Relaxed surfaces of Ni3CoPt2 (P2/m)

Miller indices refer to the conventional cell with roughly a = 4.5 Å, b = 2.6 Å, c = 6.3 Å, beta = 93.4°. A slab's termination, or an adsorbate's site, needn't be the most stable one. Unless it was free, the lattice is the bulk crystal's, which may come from another functional.

A (001) slab (2 Co, 6 Ni and 4 Pt atoms, net moment 10.7 μB), relaxed in r2SCAN:
12
Lattice="2.6599 0 0 0 4.4216 0 0 0 24.7537" pbc="T T F"
Pt 0 1.464 7.13
Ni 1.33 3.675 7.202
Co 1.33 2.205 9.198
Ni 0 4.4 9.198
Ni 1.33 0.724 11.198
Pt 0 2.958 11.299
Pt 0 1.209 13.454
Ni 1.33 3.443 13.555
Co 1.33 1.962 15.556
Ni 0 4.189 15.556
Ni 1.33 0.492 17.552
Pt 0 2.703 17.624

A (001) slab with O added as an adsorbate (8 Co, 24 Ni, 1 O and 16 Pt atoms, net moment 42.5 μB), relaxed in r2SCAN with the first 24 atoms held:
49
Lattice="5.3197 4.4216 0 -5.3197 4.4216 0 0 0 24.7537" pbc="T T F"
Pt 0 1.464 5.88
Pt -2.66 5.885 5.88
Pt 0 5.885 5.88
Pt 2.66 5.885 5.88
Ni -3.99 3.675 5.952
Ni -1.33 3.675 5.952
Ni 1.33 3.675 5.952
Ni 3.99 3.675 5.952
Co -1.33 2.205 7.948
Co 1.33 2.205 7.948
Ni -2.66 4.4 7.948
Ni 0 4.4 7.948
Ni 2.66 4.4 7.948
Co -1.33 6.626 7.948
Co 1.33 6.626 7.948
Ni 0 8.821 7.948
Ni -3.99 5.145 9.948
Ni -1.33 5.145 9.948
Ni 1.33 5.145 9.948
Ni 3.99 5.145 9.948
Pt -2.66 2.958 10.049
Pt 0 2.958 10.049
Pt 2.66 2.958 10.049
Pt 0 7.379 10.049
Pt 0 1.215 12.207
Pt -2.662 5.64 12.205
Pt 0 5.635 12.188
Pt 2.662 5.64 12.205
Ni -1.328 3.45 12.31
Ni 1.328 3.45 12.31
Ni -3.99 3.45 12.306
Ni 3.989 3.45 12.306
Co -1.325 1.962 14.314
Co 1.325 1.962 14.314
Ni -2.681 4.201 14.313
Ni 0 4.175 14.301
Ni 2.681 4.201 14.313
Co -1.319 6.38 14.288
Co 1.318 6.38 14.288
Ni 0 8.608 14.304
Ni -1.337 4.898 16.269
Ni 1.336 4.898 16.269
Pt -2.686 2.699 16.352
Pt 2.686 2.699 16.352
Pt 0 2.758 16.408
Ni -3.96 4.891 16.4
Ni 3.959 4.891 16.4
Pt 0 7.061 16.355
O 0 1.023 17.525

A (001) slab with O added as an adsorbate (8 Co, 24 Ni, 1 O and 16 Pt atoms, net moment 42.5 μB), relaxed in r2SCAN with the first 24 atoms held:
49
Lattice="5.3197 4.4216 0 -5.3197 4.4216 0 0 0 24.7537" pbc="T T F"
Pt 0 1.464 5.88
Pt -2.66 5.885 5.88
Pt 0 5.885 5.88
Pt 2.66 5.885 5.88
Ni -3.99 3.675 5.952
Ni -1.33 3.675 5.952
Ni 1.33 3.675 5.952
Ni 3.99 3.675 5.952
Co -1.33 2.205 7.948
Co 1.33 2.205 7.948
Ni -2.66 4.4 7.948
Ni 0 4.4 7.948
Ni 2.66 4.4 7.948
Co -1.33 6.626 7.948
Co 1.33 6.626 7.948
Ni 0 8.821 7.948
Ni -3.99 5.145 9.948
Ni -1.33 5.145 9.948
Ni 1.33 5.145 9.948
Ni 3.99 5.145 9.948
Pt -2.66 2.958 10.049
Pt 0 2.958 10.049
Pt 2.66 2.958 10.049
Pt 0 7.379 10.049
Pt 0 1.219 12.197
Pt 0 5.637 12.191
Pt -2.658 5.65 12.211
Pt 2.658 5.65 12.211
Ni -3.985 3.457 12.3
Ni -1.334 3.454 12.303
Ni 1.334 3.454 12.303
Ni 3.985 3.457 12.3
Co -1.324 1.949 14.305
Co 1.324 1.949 14.305
Ni -2.671 4.217 14.315
Ni 0 4.195 14.284
Ni 2.671 4.217 14.315
Co -1.295 6.415 14.305
Co 1.295 6.415 14.305
Ni 0 8.605 14.274
Pt -2.643 2.714 16.347
Pt 2.643 2.714 16.347
Pt 0 2.761 16.337
Ni -1.319 4.934 16.275
Ni 1.319 4.934 16.275
Ni -3.929 4.945 16.388
Ni 3.929 4.945 16.388
Pt 0 7.076 16.45
O 0 0.022 17.487
